Relaxed crystal structures

CsBePO4 (Pnma), relaxed in r2SCAN+rVV10:
{"group": "Pnma", "cell": {"a": 8.555, "b": 5.139, "c": 8.88}, "sites": [["Cs", "4c", 0.006, 0.25, 0.2032], ["Be", "4c", 0.3214, 0.25, 0.9124], ["P", "4c", 0.1862, 0.25, 0.5823], ["O", "4c", 0.0087, 0.25, 0.592], ["O", "4c", 0.2564, 0.25, 0.7404], ["O", "8d", 0.2446, 0.0074, 0.4978]]}

KBePO4 (Pna21), relaxed in r2SCAN+rVV10:
{"group": "Pna2_1", "cell": {"a": 8.274, "b": 8.46, "c": 4.913}, "sites": [["K", "4a", 0.0015, 0.2157, 0.25], ["Be", "4a", 0.3146, 0.9123, 0.2616], ["P", "4a", 0.192, 0.5813, 0.263], ["O", "4a", 0.0084, 0.5889, 0.2616], ["O", "4a", 0.2576, 0.74, 0.364], ["O", "4a", 0.2513, 0.4504, 0.4579], ["O", "4a", 0.2551, 0.5453, 0.9747]]}

KMgPO4 (Pna21), relaxed in r2SCAN+rVV10:
{"group": "Pna2_1", "cell": {"a": 8.352, "b": 9.051, "c": 5.359}, "sites": [["K", "4a", -0.0013, 0.233, 0.25], ["Mg", "4a", 0.3014, 0.9198, 0.2633], ["P", "4a", 0.2106, 0.578, 0.2612], ["O", "4a", 0.0285, 0.5685, 0.2372], ["O", "4a", 0.2558, 0.7254, 0.3866], ["O", "4a", 0.273, 0.4505, 0.4258], ["O", "4a", 0.2844, 0.5652, 0.9978]]}

NaMgPO4 (P21/c), relaxed in r2SCAN+rVV10:
{"group": "P2_1/n", "cell": {"a": 5.253, "b": 9.884, "c": 7.326, "beta": 89.68}, "sites": [["Na", "4e", 0.7833, 0.3842, 1.0128], ["Mg", "4e", 0.7962, 0.3242, 0.5022], ["P", "4e", 0.3018, 0.4042, 0.2782], ["O", "4e", 0.2616, 0.5573, 0.2925], ["O", "4e", 0.217, 0.3622, 0.0828], ["O", "4e", 0.1478, 0.3286, 0.4244], ["O", "4e", 0.585, 0.3667, 0.2954]]}

NaBePO4 (P21/c), relaxed in r2SCAN+rVV10:
{"group": "P2_1/n", "cell": {"a": 4.907, "b": 9.13, "c": 6.952, "beta": 89.53}, "sites": [["Na", "4e", 0.7718, 0.388, 0.0359], ["Be", "4e", 0.7892, 0.3222, 0.522], ["P", "4e", 0.2939, 0.4025, 0.3044], ["O", "4e", 0.2581, 0.5692, 0.2967], ["O", "4e", 0.2344, 0.3498, 0.0953], ["O", "4e", 0.1037, 0.3315, 0.451], ["O", "4e", 0.59, 0.3597, 0.3457]]}

LiMgPO4 (Pna21), relaxed in r2SCAN+rVV10:
{"group": "Pna2_1", "cell": {"a": 10.051, "b": 6.692, "c": 4.946}, "sites": [["Li", "4a", 0.3505, -0.001, 0.8], ["Mg", "4a", 0.337, 0.4999, 0.8004], ["P", "4a", 0.4064, 0.2524, 0.3062], ["O", "4a", 0.5563, 0.2583, 0.2451], ["O", "4a", 0.3443, 0.0626, 0.1842], ["O", "4a", 0.3378, 0.4394, 0.1871], ["O", "4a", 0.381, 0.2521, 0.6138]]}

KMgPO4 (Pna21), relaxed in r2SCAN+rVV10:
{"group": "Pna2_1", "cell": {"a": 8.498, "b": 9.356, "c": 4.961}, "sites": [["K", "4a", -0.0052, 0.1911, 0.84], ["Mg", "4a", 0.3386, 0.9551, -0.156], ["P", "4a", 0.2825, 0.1181, 0.2875], ["O", "4a", 0.448, 0.0744, 0.1764], ["O", "4a", 0.248, 0.2741, 0.2124], ["O", "4a", 0.2737, 0.1038, 0.594], ["O", "4a", 0.1735, 0.0146, 0.1349]]}

NaMgPO4 (Pna21), relaxed in r2SCAN+rVV10:
{"group": "Pna2_1", "cell": {"a": 7.975, "b": 9.117, "c": 4.86}, "sites": [["Na", "4a", -0.0236, 0.1696, 0.84], ["Mg", "4a", 0.3304, 0.9689, -0.1687], ["P", "4a", 0.276, 0.1338, 0.2746], ["O", "4a", 0.4451, 0.0695, 0.167], ["O", "4a", 0.2646, 0.2926, 0.1743], ["O", "4a", 0.2637, 0.1321, 0.5895], ["O", "4a", 0.147, 0.034, 0.1307]]}

NaMgPO4 (Pc), relaxed in r2SCAN+rVV10:
{"group": "Pn", "cell": {"a": 7.228, "b": 5.212, "c": 5.169, "beta": 89.8}, "sites": [["Na", "2a", 0.748, 0.2865, 0], ["Mg", "2a", 0.246, 0.2978, 0.0102], ["P", "2a", -0.0034, 0.8001, 0.0134], ["O", "2a", 0.1683, 0.6459, 0.9292], ["O", "2a", 0.8226, 0.7078, 0.8698], ["O", "2a", 0.0296, 0.0856, 0.9539], ["O", "2a", 0.9661, 0.7607, 0.3057]]}

NaBePO4 (R3c), relaxed in r2SCAN+rVV10:
{"group": "R3c", "cell": {"a": 12.037, "c": 14.494}, "sites": [["Na", "18b", 0.2605, 0.1307, 0.9433], ["Be", "18b", 0.7552, 0.7572, 0.2631], ["P", "18b", 0.0001, 0.754, 0.2643], ["O", "18b", 0.9046, 0.8016, 0.2712], ["O", "18b", 0.7967, 0.6032, 0.0617], ["O", "18b", 0.0111, 0.3018, 0.8619], ["O", "18b", 0.2897, 0.3045, 0.8667]]}

NaBePO4 (Pc), relaxed in r2SCAN+rVV10:
{"group": "Pn", "cell": {"a": 14.43, "b": 7.444, "c": 4.843, "beta": 89.6}, "sites": [["Na", "2a", 0.99, 0.1736, 0.47], ["Na", "2a", 0.0016, 0.8446, 0.9725], ["Na", "2a", 0.2118, 0.5407, 0.787], ["Be", "2a", 0.145, 0.9007, 0.5261], ["Be", "2a", 0.8477, 0.8932, 0.5134], ["Be", "2a", -0.0059, 0.4032, 0.0093], ["P", "2a", 0.1436, 0.126, 0.0122], ["P", "2a", 0.848, 0.1214, 0.0298], ["P", "2a", -0.0024, 0.6158, 0.5124], ["O", "2a", 0.2445, 0.1847, -0.0092], ["O", "2a", 0.747, 0.1625, 0.0992], ["O", "2a", 0.0869, 0.2914, 0.0986], ["O", "2a", 0.9018, 0.2943, 0.0904], ["O", "2a", 0.1265, 0.9715, 0.2183], ["O", "2a", 0.8865, 0.9728, 0.2203], ["O", "2a", 0.1058, 0.0571, 0.7338], ["O", "2a", 0.8629, 0.0621, 0.7301], ["O", "2a", 0.0879, 0.7146, 0.5914], ["O", "2a", 0.9156, 0.7318, 0.6038], ["O", "2a", -0.004, 0.5818, 0.2008], ["O", "2a", -0.0026, 0.4406, 0.6787]]}

LiBePO4 (Pna21), relaxed in r2SCAN+rVV10:
{"group": "Pna2_1", "cell": {"a": 9.281, "b": 6.361, "c": 4.653}, "sites": [["Li", "4a", 0.3587, 0.0198, 0.796], ["Be", "4a", 0.3267, 0.5169, 0.8059], ["P", "4a", 0.406, 0.2871, 0.3072], ["O", "4a", 0.5682, 0.2789, 0.244], ["O", "4a", 0.3406, 0.0741, 0.2128], ["O", "4a", 0.3318, 0.4675, 0.1477], ["O", "4a", 0.3772, 0.31, 0.6312]]}

LiBePO4 (Pnn2), relaxed in r2SCAN+rVV10:
{"group": "Pnn2", "cell": {"a": 8.02, "b": 8.287, "c": 4.674}, "sites": [["Li", "4c", 0.0816, 0.2901, 0], ["Be", "4c", 0.3761, 0.2831, -0.0022], ["P", "4c", 0.2301, 0.1298, 0.4967], ["O", "4c", 0.2567, 0.1629, 0.8155], ["O", "4c", 0.2664, 0.4471, 0.9588], ["O", "4c", 0.3725, 0.2093, 0.3248], ["O", "4c", 0.0647, 0.2029, 0.3884]]}

LiBePO4 (P6422), relaxed in r2SCAN+rVV10:
{"group": "P6_422", "cell": {"a": 4.969, "c": 10.412}, "sites": [["Li", "3a", 0, 0, 0], ["Be", "3c", 0.5, 0, 0], ["P", "3d", 0.5, 0, 0.5], ["O", "12k", 0.2125, 0.4061, 0.25]]}

NaMgPO4 (P21/c), relaxed in r2SCAN:
{"group": "P2_1/n", "cell": {"a": 5.282, "b": 9.959, "c": 7.348, "beta": 89.73}, "sites": [["Na", "4e", 0.7812, 0.3833, 0.0137], ["Mg", "4e", 0.7938, 0.3255, 0.5037], ["P", "4e", 0.2981, 0.4028, 0.2788], ["O", "4e", 0.257, 0.5549, 0.292], ["O", "4e", 0.2157, 0.3599, 0.0841], ["O", "4e", 0.1431, 0.3281, 0.4238], ["O", "4e", 0.5798, 0.3664, 0.2982]]}

NaMgPO4 (P21), relaxed in r2SCAN+rVV10:
{"group": "P2_1", "cell": {"a": 10.056, "b": 8.259, "c": 10.014, "beta": 119.86}, "sites": [["Na", "2a", 0.0115, 0.0283, 0.0101], ["Na", "2a", 0.4646, 0.9886, 0.0107], ["Na", "2a", 0.5332, 1, 0.5414], ["Na", "2a", -0.003, 0.9948, 0.4501], ["Mg", "2a", 0.6605, 0.1882, 0.3508], ["Mg", "2a", 0.3247, 0.6906, 0.0884], ["Mg", "2a", 0.7721, 0.6879, 0.6787], ["Mg", "2a", 0.9088, 0.6922, 0.234], ["P", "2a", 0.6665, 0.7875, 0.3444], ["P", "2a", 0.3285, 0.3107, 0.0989], ["P", "2a", 0.7704, 0.317, 0.6865], ["P", "2a", 0.8968, 0.3116, 0.2374], ["O", "2a", 0.6503, 0.9609, 0.3897], ["O", "2a", 0.3173, 0.4719, 0.0163], ["O", "2a", 0.7287, 0.4772, 0.735], ["O", "2a", 0.9774, 0.4739, 0.3056], ["O", "2a", 0.5376, 0.7496, 0.1799], ["O", "2a", 0.658, 0.6678, 0.458], ["O", "2a", 0.8226, 0.77, 0.3534], ["O", "2a", 0.485, 0.2317, 0.1471], ["O", "2a", 0.641, 0.2681, 0.5247], ["O", "2a", 0.8484, 0.2333, 0.3465], ["O", "2a", 0.3144, 0.3432, 0.2426], ["O", "2a", 0.9205, 0.3389, 0.684], ["O", "2a", 0.7564, 0.3433, 0.0789], ["O", "2a", 0.2066, 0.6863, 0.1934], ["O", "2a", 0.9931, 0.697, 0.7828], ["O", "2a", 0.8044, 0.6998, 0.0119]]}
